Relaxed structures from a DFT study of CN on S's site in free-standing monolayer 2H-MoS2

They can include metastable forms and reference structures, such as a clean host or a free molecule. Learned potentials proposed many of the starting structures, and made any amorphous part.

A slab (CMo36NS71, charge +2, net moment 1 μB), relaxed in r2SCAN+rVV10:
109
Lattice="19.0338 0 0 -9.5169 16.4837 0 0 0 19" pbc="T T F"
S 3.204 1.808 7.766
S 6.361 1.824 7.774
S 9.525 1.829 7.78
S 12.696 1.832 7.795
S 15.88 1.843 7.844
S 1.582 4.617 7.766
S 4.771 4.585 7.765
S 7.946 4.583 7.772
S 11.119 4.584 7.792
S 14.291 4.583 7.823
S -3.171 7.305 7.832
S -0.014 7.312 7.815
S 3.175 7.342 7.774
S 6.357 7.336 7.772
S 9.532 7.334 7.789
S 12.699 7.327 7.812
S -4.763 10.07 7.822
S -1.597 10.06 7.814
S 1.577 10.068 7.793
S 4.762 10.08 7.78
S 7.944 10.083 7.792
S 11.11 10.08 7.812
S -6.362 12.831 7.832
S -3.188 12.815 7.815
S -0.011 12.813 7.797
S 3.171 12.82 7.788
S 6.35 12.825 7.796
S 9.529 12.831 7.824
S -4.777 15.561 7.816
S -1.594 15.561 7.792
S 1.586 15.565 7.788
S 4.765 15.57 7.799
S 7.951 15.577 7.844
S -0.017 1.821 7.876
S -1.593 4.53 7.868
S -7.976 15.586 7.869
Mo 6.344 0.004 9.347
Mo 9.514 0 9.339
Mo 11.102 2.748 9.341
Mo 1.675 2.798 9.323
Mo 4.782 2.751 9.324
Mo 7.939 2.751 9.328
Mo 3.188 5.512 9.324
Mo 6.357 5.5 9.32
Mo 9.523 5.497 9.337
Mo 1.59 8.238 9.347
Mo 4.767 8.246 9.328
Mo 7.937 8.244 9.337
Mo 3.172 10.985 9.339
Mo 6.346 10.986 9.342
Mo 1.582 13.733 9.343
Mo 4.755 13.732 9.348
Mo 3.168 16.481 9.348
Mo 3.166 0.011 9.375
Mo 14.258 2.747 9.372
Mo 0.008 5.482 9.375
Mo 12.691 5.495 9.364
Mo 15.864 5.483 9.403
Mo -1.588 8.233 9.376
Mo 11.106 8.242 9.359
Mo 14.275 8.237 9.376
Mo -3.176 10.985 9.371
Mo -0.003 10.983 9.354
Mo 9.519 10.989 9.365
Mo 12.686 10.99 9.377
Mo -4.766 13.738 9.376
Mo -1.592 13.735 9.354
Mo 7.923 13.721 9.373
Mo 11.095 13.743 9.403
Mo 6.332 16.475 9.378
Mo 18.999 -0.002 9.454
Mo 17.429 2.716 9.454
C 0.374 2.049 10.633
S 6.36 1.843 10.889
S 9.513 1.833 10.89
S 12.663 1.823 10.909
S 15.781 1.816 10.943
S 3.227 1.854 10.905
S 1.633 4.613 10.904
S 4.779 4.59 10.875
S 7.933 4.582 10.882
S 11.094 4.576 10.901
S 14.256 4.574 10.937
S -3.173 7.328 10.939
S 0.014 7.324 10.919
S 3.191 7.332 10.889
S 6.35 7.324 10.882
S 9.512 7.322 10.898
S 12.682 7.323 10.922
S -4.76 10.071 10.928
S -1.582 10.073 10.921
S 1.592 10.069 10.899
S 4.76 10.068 10.89
S 7.925 10.065 10.902
S 11.098 10.067 10.922
S -6.342 12.818 10.94
S -3.17 12.823 10.921
S 0 12.82 10.902
S 3.166 12.813 10.896
S 6.326 12.801 10.909
S 9.505 12.805 10.938
S 7.879 15.506 10.943
S -4.752 15.579 10.919
S -1.586 15.573 10.899
S 1.578 15.565 10.895
S 4.736 15.554 10.915
S -1.574 4.575 10.963
S -7.927 15.58 10.963
N -0.522 1.532 11.235

A slab (CMo36NS71, charge +1), relaxed in r2SCAN+rVV10:
109
Lattice="19.0338 0 0 -9.5169 16.4837 0 0 0 19" pbc="T T F"
S 3.207 1.807 7.764
S 6.364 1.823 7.773
S 9.526 1.828 7.777
S 12.694 1.832 7.794
S 15.878 1.842 7.843
S 1.583 4.619 7.765
S 4.774 4.587 7.764
S 7.948 4.583 7.77
S 11.117 4.584 7.79
S 14.289 4.584 7.822
S -3.172 7.307 7.83
S -0.014 7.316 7.814
S 3.176 7.345 7.773
S 6.358 7.337 7.77
S 9.532 7.334 7.786
S 12.698 7.328 7.809
S -4.762 10.07 7.819
S -1.597 10.063 7.811
S 1.577 10.071 7.79
S 4.761 10.081 7.778
S 7.944 10.082 7.79
S 11.11 10.079 7.809
S -6.36 12.829 7.83
S -3.186 12.815 7.811
S -0.01 12.814 7.794
S 3.169 12.82 7.786
S 6.348 12.823 7.794
S 9.529 12.829 7.822
S -4.774 15.56 7.813
S -1.592 15.56 7.789
S 1.585 15.564 7.786
S 4.762 15.569 7.798
S 7.949 15.576 7.844
S -0.018 1.82 7.872
S -1.594 4.531 7.867
S -7.975 15.584 7.867
Mo 6.347 0.003 9.346
Mo 9.515 -0.001 9.339
Mo 11.101 2.748 9.342
Mo 1.674 2.797 9.32
Mo 4.784 2.751 9.322
Mo 7.941 2.75 9.328
Mo 3.189 5.513 9.323
Mo 6.358 5.501 9.32
Mo 9.523 5.498 9.337
Mo 1.59 8.241 9.347
Mo 4.767 8.247 9.329
Mo 7.938 8.244 9.337
Mo 3.171 10.986 9.34
Mo 6.345 10.985 9.342
Mo 1.581 13.733 9.343
Mo 4.753 13.731 9.348
Mo 3.166 16.48 9.348
Mo 3.168 0.01 9.373
Mo 14.256 2.746 9.372
Mo 0.008 5.484 9.373
Mo 12.69 5.496 9.364
Mo 15.863 5.484 9.402
Mo -1.588 8.236 9.375
Mo 11.106 8.243 9.359
Mo 14.275 8.238 9.376
Mo -3.176 10.986 9.371
Mo -0.003 10.985 9.354
Mo 9.519 10.988 9.365
Mo 12.686 10.989 9.376
Mo -4.764 13.736 9.375
Mo -1.591 13.734 9.354
Mo 7.922 13.719 9.372
Mo 11.096 13.742 9.402
Mo 6.33 16.474 9.377
Mo 18.998 -0.001 9.453
Mo 17.429 2.716 9.453
C 0.374 2.049 10.628
S 6.362 1.843 10.89
S 9.513 1.833 10.893
S 12.661 1.823 10.911
S 15.78 1.816 10.942
S 3.228 1.854 10.902
S 1.634 4.614 10.902
S 4.78 4.59 10.875
S 7.934 4.582 10.885
S 11.093 4.576 10.904
S 14.255 4.575 10.938
S -3.174 7.33 10.94
S 0.014 7.327 10.919
S 3.192 7.334 10.89
S 6.35 7.325 10.885
S 9.513 7.323 10.901
S 12.681 7.324 10.924
S -4.759 10.072 10.931
S -1.582 10.074 10.923
S 1.592 10.071 10.903
S 4.759 10.068 10.893
S 7.925 10.064 10.904
S 11.099 10.066 10.924
S -6.341 12.816 10.94
S -3.168 12.822 10.923
S 0 12.82 10.906
S 3.165 12.813 10.899
S 6.324 12.799 10.911
S 9.505 12.803 10.939
S 7.878 15.504 10.942
S -4.75 15.578 10.919
S -1.585 15.572 10.902
S 1.577 15.564 10.899
S 4.734 15.553 10.916
S -1.574 4.576 10.962
S -7.926 15.578 10.962
N -0.519 1.533 11.236

A slab (CMo36NS71, net moment 1 μB), relaxed in r2SCAN+rVV10:
109
Lattice="19.0338 0 0 -9.5169 16.4837 0 0 0 19" pbc="T T F"
S -0.023 1.845 7.599
S 3.187 1.825 7.585
S 6.351 1.831 7.612
S 9.521 1.832 7.623
S 12.695 1.833 7.634
S 1.58 4.587 7.606
S 4.756 4.582 7.615
S 7.931 4.58 7.621
S 11.105 4.58 7.629
S 14.279 4.577 7.639
S -3.171 7.32 7.635
S -0.002 7.32 7.631
S 3.171 7.325 7.624
S 6.343 7.328 7.623
S 9.516 7.327 7.625
S 12.689 7.324 7.629
S -4.757 10.069 7.624
S -1.583 10.068 7.627
S 1.588 10.07 7.626
S 4.759 10.073 7.626
S 7.929 10.074 7.623
S 11.102 10.072 7.621
S -6.341 12.815 7.612
S -3.166 12.815 7.618
S 0.005 12.817 7.624
S 3.176 12.82 7.626
S 6.345 12.822 7.624
S 9.513 12.821 7.615
S -7.918 15.559 7.585
S -4.748 15.562 7.605
S -1.578 15.565 7.618
S 1.592 15.568 7.626
S 4.763 15.572 7.63
S 7.921 15.569 7.605
S 15.884 1.852 7.664
S -1.593 4.549 7.664
Mo 3.174 -0.001 9.149
Mo 1.593 2.739 9.126
Mo -9.507 16.482 9.125
Mo 6.347 -0.002 9.167
Mo 9.519 -0.001 9.178
Mo 12.691 -0.001 9.186
Mo 15.868 0.002 9.189
Mo 4.757 2.744 9.161
Mo 7.93 2.747 9.174
Mo 11.102 2.748 9.184
Mo 14.272 2.749 9.198
Mo 0.001 5.488 9.19
Mo 3.166 5.487 9.173
Mo 6.342 5.493 9.175
Mo 9.515 5.495 9.18
Mo 12.688 5.495 9.189
Mo 15.858 5.496 9.199
Mo -4.76 8.242 9.184
Mo -1.584 8.24 9.186
Mo 1.587 8.238 9.182
Mo 4.757 8.239 9.181
Mo 7.929 8.243 9.179
Mo 11.101 8.243 9.181
Mo -6.344 10.99 9.175
Mo -3.171 10.988 9.179
Mo 0.002 10.987 9.181
Mo 3.174 10.988 9.182
Mo 6.346 10.991 9.181
Mo 9.516 10.992 9.175
Mo -7.928 13.74 9.161
Mo -4.756 13.735 9.167
Mo -1.583 13.735 9.175
Mo 1.589 13.735 9.181
Mo 4.762 13.737 9.182
Mo 7.934 13.746 9.173
Mo -1.57 2.737 9.253
C 0.136 1.756 10.437
S 3.156 1.828 10.706
S 6.338 1.829 10.724
S 9.512 1.831 10.735
S 12.68 1.828 10.745
S 1.581 4.542 10.725
S 4.754 4.569 10.725
S 7.926 4.577 10.732
S 11.097 4.58 10.74
S -3.174 7.336 10.745
S 0.005 7.324 10.742
S 3.172 7.315 10.735
S 6.343 7.323 10.734
S 9.514 7.328 10.736
S 12.685 7.331 10.74
S -4.76 10.078 10.735
S -1.585 10.075 10.738
S 1.588 10.071 10.737
S 4.76 10.072 10.737
S 7.933 10.076 10.734
S 11.102 10.079 10.732
S -6.346 12.828 10.724
S -3.173 12.823 10.729
S 0.001 12.82 10.735
S 3.175 12.82 10.737
S 6.354 12.827 10.735
S 9.523 12.829 10.725
S -7.936 15.584 10.705
S -4.764 15.571 10.716
S -1.589 15.568 10.729
S 1.585 15.566 10.738
S 4.762 15.564 10.742
S 7.959 15.591 10.725
S 15.833 1.815 10.755
S -1.587 4.611 10.755
S 14.268 4.583 10.756
N -0.49 2.112 11.415

A slab (CMo36NS71, net moment 1 μB), relaxed in HSE06:
109
Lattice="18.902 0 0 -9.451 16.3696 0 0 0 19" pbc="T T F"
S -0.025 1.833 7.611
S 3.163 1.811 7.592
S 6.306 1.818 7.615
S 9.455 1.819 7.626
S 12.607 1.821 7.637
S 4.723 4.549 7.619
S 7.876 4.548 7.623
S 11.028 4.548 7.631
S 14.18 4.545 7.641
S 1.568 4.554 7.612
S -3.149 7.269 7.637
S -0.002 7.269 7.633
S 3.149 7.274 7.627
S 6.299 7.277 7.625
S 9.45 7.276 7.626
S 12.601 7.273 7.631
S -4.724 10 7.626
S -1.572 9.999 7.629
S 1.577 10.001 7.628
S 4.726 10.003 7.628
S 7.874 10.004 7.625
S 11.025 10.003 7.624
S -6.298 12.727 7.615
S -3.145 12.727 7.621
S 0.005 12.729 7.626
S 3.154 12.731 7.628
S 6.301 12.733 7.627
S 9.448 12.733 7.619
S -7.863 15.453 7.592
S -4.715 15.454 7.61
S -1.568 15.458 7.621
S 1.581 15.46 7.628
S 4.73 15.465 7.633
S 7.866 15.463 7.612
S 15.775 1.84 7.669
S -1.582 4.516 7.669
Mo 1.582 2.721 9.127
Mo -9.441 16.367 9.126
Mo -6.297 16.368 9.147
Mo 6.303 -0.002 9.163
Mo 9.453 -0.001 9.172
Mo 12.603 -0.001 9.18
Mo 15.756 0.002 9.186
Mo 4.724 2.725 9.157
Mo 7.875 2.728 9.169
Mo 11.025 2.729 9.178
Mo 14.172 2.73 9.194
Mo 3.144 5.45 9.169
Mo 0 5.451 9.186
Mo 6.298 5.456 9.169
Mo 9.449 5.457 9.174
Mo 12.6 5.457 9.183
Mo 15.748 5.459 9.194
Mo -4.727 8.186 9.178
Mo -1.574 8.183 9.181
Mo 1.576 8.182 9.177
Mo 4.725 8.183 9.175
Mo 7.875 8.185 9.173
Mo 11.025 8.186 9.174
Mo -6.301 10.914 9.169
Mo -3.149 10.912 9.173
Mo 0.002 10.911 9.175
Mo 3.152 10.912 9.176
Mo 6.302 10.915 9.175
Mo 9.451 10.915 9.169
Mo -7.873 13.644 9.157
Mo -4.723 13.64 9.163
Mo -1.572 13.64 9.17
Mo 1.578 13.64 9.175
Mo 4.728 13.642 9.177
Mo 7.879 13.65 9.169
Mo -1.562 2.721 9.253
C 0.13 1.745 10.442
S 3.138 1.815 10.696
S 6.295 1.816 10.711
S 9.446 1.818 10.721
S 12.591 1.816 10.731
S 15.719 1.801 10.744
S 1.571 4.514 10.714
S 4.722 4.538 10.712
S 7.871 4.545 10.718
S 11.02 4.548 10.726
S -1.577 4.584 10.744
S 14.168 4.552 10.742
S -3.153 7.286 10.732
S 0.005 7.276 10.729
S 3.15 7.266 10.721
S 6.3 7.272 10.72
S 9.448 7.277 10.722
S 12.597 7.28 10.726
S -4.727 10.009 10.721
S -1.574 10.006 10.724
S 1.577 10.002 10.723
S 4.727 10.002 10.722
S 7.878 10.006 10.72
S 11.025 10.009 10.718
S -6.301 12.738 10.711
S -3.151 12.734 10.716
S 0.001 12.732 10.721
S 3.153 12.731 10.723
S 6.309 12.737 10.721
S 9.457 12.739 10.712
S -7.879 15.473 10.696
S -4.729 15.462 10.705
S -1.577 15.46 10.716
S 1.574 15.458 10.724
S 4.727 15.456 10.729
S 7.902 15.48 10.714
N -0.5 2.106 11.408

A slab (CMo36NS71, charge -1, net moment 2 μB), relaxed in r2SCAN+rVV10:
109
Lattice="19.0338 0 0 -9.5169 16.4837 0 0 0 19" pbc="T T F"
S 0.001 1.831 7.431
S 3.183 1.824 7.475
S 6.347 1.829 7.506
S 9.518 1.829 7.514
S 12.688 1.829 7.507
S 15.852 1.824 7.475
S -1.584 4.59 7.475
S 1.586 4.59 7.475
S 4.758 4.578 7.502
S 7.931 4.577 7.513
S 11.104 4.577 7.513
S 14.277 4.578 7.502
S -3.171 7.328 7.507
S 0.001 7.333 7.502
S 3.172 7.329 7.506
S 6.344 7.326 7.513
S 9.518 7.326 7.515
S 12.691 7.326 7.513
S -4.756 10.074 7.514
S -1.585 10.076 7.513
S 1.586 10.076 7.513
S 4.757 10.074 7.514
S 7.93 10.074 7.513
S 11.105 10.074 7.513
S -6.341 12.82 7.506
S -3.169 12.819 7.512
S 0.001 12.82 7.515
S 3.17 12.819 7.513
S 6.342 12.82 7.507
S 9.517 12.822 7.502
S -7.919 15.563 7.475
S -4.752 15.564 7.501
S -1.583 15.566 7.512
S 1.584 15.566 7.513
S 4.753 15.564 7.502
S 7.92 15.562 7.475
Mo 0 0.012 8.999
Mo 3.169 0.002 9.044
Mo 15.866 0.002 9.044
Mo -1.575 2.741 9
Mo 1.576 2.741 8.999
Mo 0.001 5.49 9.044
Mo 4.749 2.743 9.051
Mo 7.929 2.745 9.067
Mo 11.106 2.745 9.067
Mo 14.286 2.743 9.051
Mo -3.163 5.488 9.051
Mo 3.164 5.488 9.051
Mo 6.341 5.492 9.064
Mo 9.517 5.493 9.069
Mo 12.694 5.492 9.064
Mo -4.755 8.24 9.067
Mo -1.584 8.241 9.063
Mo 1.585 8.241 9.063
Mo 4.756 8.24 9.067
Mo 7.93 8.242 9.069
Mo 11.105 8.242 9.069
Mo -6.343 10.992 9.067
Mo -3.17 10.99 9.069
Mo 0.001 10.989 9.07
Mo 3.172 10.99 9.069
Mo 6.345 10.992 9.067
Mo 9.517 10.994 9.064
Mo -7.931 13.747 9.051
Mo -4.757 13.738 9.063
Mo -1.585 13.736 9.07
Mo 1.586 13.736 9.07
Mo 4.758 13.738 9.063
Mo 7.932 13.747 9.051
Mo -3.173 16.482 9.063
Mo 0.001 16.482 9.069
Mo 3.174 16.482 9.063
C 0.001 1.831 10.353
S 3.134 1.834 10.592
S 6.331 1.831 10.616
S 9.517 1.831 10.623
S 12.704 1.831 10.616
S 15.901 1.834 10.592
S -1.568 4.543 10.592
S 1.57 4.543 10.592
S 4.745 4.57 10.61
S 7.926 4.576 10.622
S 11.109 4.576 10.622
S 14.29 4.57 10.61
S -3.164 7.314 10.616
S 0.001 7.312 10.612
S 3.166 7.314 10.616
S 6.341 7.322 10.622
S 9.517 7.326 10.624
S 12.694 7.323 10.622
S -4.758 10.073 10.623
S -1.585 10.069 10.624
S 1.586 10.069 10.624
S 4.759 10.073 10.623
S 7.932 10.078 10.622
S 11.103 10.079 10.622
S -6.351 12.833 10.616
S -3.175 12.823 10.623
S 0.001 12.82 10.626
S 3.176 12.823 10.624
S 6.352 12.833 10.616
S 9.518 12.837 10.61
S -7.952 15.6 10.592
S -4.77 15.574 10.612
S -1.589 15.569 10.623
S 1.59 15.569 10.624
S 4.771 15.574 10.612
S 7.953 15.6 10.592
N 0.001 1.831 11.569

A slab (CMo36NS71, charge -1), relaxed in r2SCAN+rVV10:
109
Lattice="19.0338 0 0 -9.5169 16.4837 0 0 0 19" pbc="T T F"
S -0.023 1.845 7.543
S 3.189 1.82 7.549
S -7.913 15.559 7.549
S 6.351 1.827 7.582
S 9.522 1.829 7.599
S 12.695 1.829 7.603
S 15.882 1.847 7.618
S -1.59 4.553 7.618
S 1.581 4.603 7.552
S 4.755 4.581 7.58
S 7.932 4.578 7.593
S 11.108 4.576 7.601
S 14.287 4.572 7.609
S -3.167 7.322 7.604
S -0.003 7.326 7.597
S 3.171 7.329 7.592
S 6.343 7.328 7.593
S 9.518 7.325 7.597
S 12.694 7.322 7.601
S -4.754 10.07 7.599
S -1.584 10.072 7.6
S 1.586 10.074 7.598
S 4.757 10.074 7.598
S 7.928 10.073 7.593
S 11.105 10.072 7.594
S -6.338 12.816 7.582
S -3.165 12.816 7.594
S 0.003 12.818 7.599
S 3.172 12.82 7.598
S 6.341 12.82 7.592
S 9.513 12.822 7.58
S -4.75 15.562 7.579
S -1.579 15.564 7.594
S 1.588 15.566 7.6
S 4.756 15.57 7.596
S 7.907 15.56 7.552
Mo 3.17 0.001 9.117
Mo 4.754 2.742 9.123
Mo 7.929 2.744 9.147
Mo 1.582 2.765 9.062
Mo 0.007 5.487 9.147
Mo 3.16 5.488 9.136
Mo 6.34 5.493 9.143
Mo 7.929 8.242 9.15
Mo -6.343 10.992 9.147
Mo 9.516 10.993 9.143
Mo -7.929 13.742 9.123
Mo -4.755 13.736 9.141
Mo 7.93 13.75 9.136
Mo -3.171 16.48 9.141
Mo 6.355 16.481 9.147
Mo 9.499 16.479 9.061
Mo -1.56 2.732 9.204
Mo 11.105 2.745 9.157
Mo 14.277 2.738 9.163
Mo -3.163 5.497 9.163
Mo 9.517 5.493 9.152
Mo 12.693 5.492 9.158
Mo -4.755 8.241 9.157
Mo -1.583 8.243 9.157
Mo 1.586 8.241 9.151
Mo 4.756 8.24 9.15
Mo 11.105 8.242 9.152
Mo -3.169 10.989 9.154
Mo 0.002 10.988 9.155
Mo 3.172 10.989 9.154
Mo 6.345 10.992 9.15
Mo -1.584 13.735 9.152
Mo 1.588 13.735 9.155
Mo 4.759 13.737 9.151
Mo 0.001 16.481 9.154
Mo 3.173 16.48 9.157
C 0.098 1.779 10.427
S 3.134 1.844 10.659
S 6.331 1.829 10.695
S 9.512 1.83 10.707
S 12.687 1.824 10.717
S 15.854 1.814 10.718
S 1.572 4.535 10.689
S -1.575 4.593 10.718
S 4.747 4.567 10.687
S 7.924 4.576 10.702
S 11.103 4.577 10.71
S 14.281 4.575 10.717
S -3.167 7.331 10.718
S 0.007 7.317 10.707
S 3.168 7.311 10.702
S 6.342 7.322 10.703
S 9.515 7.327 10.706
S 12.69 7.327 10.71
S -4.76 10.078 10.708
S -1.584 10.075 10.712
S 1.588 10.07 10.709
S 4.76 10.072 10.707
S 7.933 10.078 10.703
S 11.101 10.08 10.702
S -6.349 12.834 10.695
S -3.175 12.824 10.706
S 0 12.82 10.71
S 3.176 12.82 10.709
S 6.355 12.832 10.702
S 9.522 12.836 10.687
S -7.961 15.595 10.659
S -4.772 15.575 10.687
S -1.591 15.568 10.706
S 1.586 15.565 10.712
S 4.769 15.566 10.706
S 7.962 15.602 10.689
N -0.458 2.096 11.457

A slab (CMo36NS71, charge -1), relaxed in HSE06:
109
Lattice="18.902 0 0 -9.451 16.3696 0 0 0 19" pbc="T T F"
S 0 1.824 7.427
S 3.158 1.81 7.449
S 15.741 1.807 7.445
S -1.575 4.564 7.445
S 6.303 1.815 7.473
S 9.45 1.816 7.479
S 12.598 1.814 7.471
S 4.723 4.547 7.472
S 7.875 4.546 7.479
S 11.026 4.546 7.477
S 14.179 4.547 7.469
S 1.577 4.559 7.452
S -3.149 7.281 7.475
S 0.002 7.283 7.475
S 3.15 7.279 7.479
S 6.299 7.277 7.481
S 9.451 7.276 7.482
S 12.603 7.277 7.479
S -4.724 10.006 7.482
S -1.574 10.007 7.481
S 1.576 10.007 7.483
S 4.725 10.005 7.484
S 7.875 10.005 7.483
S 11.027 10.005 7.481
S -6.299 12.733 7.478
S -3.148 12.731 7.481
S 0.001 12.732 7.483
S 3.149 12.73 7.483
S 6.3 12.732 7.48
S 9.451 12.733 7.475
S -7.869 15.458 7.457
S -4.723 15.456 7.473
S -1.574 15.457 7.48
S 1.574 15.457 7.48
S 4.723 15.455 7.474
S 7.87 15.457 7.459
Mo 0 0.011 8.989
Mo 6.3 -0.002 9.023
Mo 9.451 -0.002 9.027
Mo 12.602 -0.002 9.023
Mo -1.576 2.738 8.96
Mo 1.571 2.735 8.971
Mo 4.721 2.724 9.011
Mo 7.874 2.726 9.024
Mo 11.028 2.726 9.023
Mo 14.181 2.723 9.008
Mo -3.143 5.455 9.012
Mo 0.002 5.455 9.013
Mo 3.143 5.453 9.017
Mo 6.298 5.455 9.024
Mo 9.451 5.455 9.026
Mo 12.605 5.455 9.021
Mo -4.723 8.185 9.026
Mo -1.574 8.187 9.025
Mo 1.574 8.187 9.026
Mo 4.724 8.184 9.029
Mo 7.875 8.185 9.029
Mo 11.027 8.185 9.028
Mo -6.3 10.916 9.028
Mo -3.149 10.914 9.029
Mo 0 10.914 9.031
Mo 3.15 10.914 9.032
Mo 6.301 10.915 9.03
Mo 9.451 10.916 9.027
Mo -7.878 13.649 9.018
Mo -4.724 13.642 9.025
Mo -1.575 13.641 9.029
Mo 1.575 13.641 9.03
Mo 4.724 13.642 9.027
Mo 7.878 13.649 9.02
Mo -6.306 16.367 9.011
Mo 6.307 16.365 9.012
C 0.024 1.69 10.401
S 3.122 1.825 10.546
S 15.781 1.826 10.542
S 6.291 1.818 10.567
S 9.451 1.819 10.572
S 12.612 1.819 10.566
S -1.56 4.523 10.55
S 1.559 4.524 10.556
S 4.716 4.538 10.563
S 7.873 4.544 10.571
S 11.031 4.545 10.57
S 14.188 4.539 10.559
S -3.145 7.266 10.569
S 0 7.268 10.568
S 3.145 7.266 10.572
S 6.298 7.271 10.574
S 9.452 7.274 10.574
S 12.605 7.271 10.572
S -4.725 10.003 10.575
S -1.575 10.002 10.576
S 1.575 10.002 10.578
S 4.726 10.003 10.577
S 7.877 10.006 10.575
S 11.026 10.006 10.574
S -6.305 12.741 10.571
S -3.152 12.734 10.576
S 0 12.733 10.578
S 3.152 12.734 10.578
S 6.306 12.741 10.573
S 9.452 12.742 10.569
S -7.891 15.48 10.557
S -4.734 15.465 10.567
S -1.578 15.462 10.574
S 1.578 15.462 10.574
S 4.734 15.466 10.567
S 7.891 15.482 10.559
N -0.016 1.906 11.573

A slab (CMo36NS71, charge -2, net moment 3 μB), relaxed in r2SCAN+rVV10:
109
Lattice="19.0338 0 0 -9.5169 16.4837 0 0 0 19" pbc="T T F"
S 0.001 1.831 7.43
S 3.179 1.825 7.473
S 6.346 1.829 7.502
S 9.519 1.831 7.51
S 12.689 1.829 7.502
S 15.856 1.825 7.473
S -1.584 4.588 7.471
S 1.585 4.587 7.473
S 4.757 4.577 7.498
S 7.93 4.577 7.509
S 11.105 4.576 7.509
S 14.279 4.577 7.498
S -3.169 7.326 7.503
S 0.002 7.331 7.497
S 3.171 7.327 7.503
S 6.344 7.325 7.509
S 9.518 7.327 7.511
S 12.691 7.326 7.508
S -4.756 10.074 7.51
S -1.586 10.075 7.509
S 1.587 10.074 7.509
S 4.759 10.075 7.51
S 7.93 10.074 7.509
S 11.105 10.073 7.508
S -6.343 12.821 7.503
S -3.169 12.819 7.509
S 0.002 12.821 7.511
S 3.171 12.82 7.508
S 6.344 12.82 7.502
S 9.518 12.824 7.499
S -7.921 15.563 7.471
S -4.753 15.566 7.498
S -1.585 15.566 7.509
S 1.586 15.566 7.509
S 4.756 15.566 7.499
S 7.923 15.564 7.472
Mo 0.002 0.014 8.998
Mo 3.166 0.001 9.039
Mo 15.87 0.003 9.039
Mo -1.571 2.741 8.997
Mo 1.572 2.739 8.997
Mo 4.748 2.743 9.045
Mo 14.287 2.741 9.045
Mo -3.161 5.486 9.045
Mo 0 5.488 9.039
Mo 3.164 5.486 9.045
Mo -7.931 13.749 9.045
Mo 7.932 13.748 9.045
Mo 6.343 0 9.057
Mo 9.518 -0.001 9.063
Mo 12.692 0.001 9.057
Mo 7.928 2.744 9.061
Mo 11.108 2.744 9.06
Mo 6.34 5.491 9.058
Mo 9.518 5.493 9.062
Mo 12.696 5.492 9.057
Mo -4.754 8.239 9.06
Mo -1.582 8.24 9.057
Mo 1.585 8.239 9.057
Mo 4.755 8.24 9.061
Mo 7.931 8.242 9.062
Mo 11.105 8.242 9.062
Mo -6.345 10.993 9.06
Mo -3.171 10.989 9.063
Mo 0.001 10.989 9.063
Mo 3.173 10.989 9.063
Mo 6.346 10.994 9.06
Mo 9.518 10.994 9.058
Mo -4.758 13.739 9.057
Mo -1.586 13.736 9.063
Mo 1.588 13.736 9.063
Mo 4.761 13.738 9.057
C 0.002 1.833 10.353
S 3.133 1.834 10.585
S 6.331 1.831 10.608
S 9.519 1.832 10.614
S 12.704 1.832 10.608
S 15.902 1.834 10.586
S -1.569 4.544 10.587
S 1.57 4.543 10.586
S 4.745 4.571 10.603
S 7.925 4.576 10.612
S 11.11 4.576 10.612
S 14.291 4.57 10.602
S -3.163 7.312 10.607
S 0.002 7.312 10.604
S 3.165 7.313 10.608
S 6.341 7.321 10.612
S 9.518 7.327 10.614
S 12.693 7.322 10.613
S -4.758 10.074 10.614
S -1.586 10.069 10.614
S 1.587 10.068 10.614
S 4.761 10.074 10.614
S 7.932 10.078 10.613
S 11.103 10.077 10.613
S -6.352 12.833 10.608
S -3.174 12.822 10.615
S 0.002 12.821 10.616
S 3.176 12.823 10.615
S 6.353 12.832 10.609
S 9.518 12.838 10.602
S -7.951 15.599 10.588
S -4.77 15.576 10.604
S -1.59 15.57 10.614
S 1.592 15.569 10.614
S 4.773 15.576 10.603
S 7.953 15.6 10.587
N 0 1.831 11.57
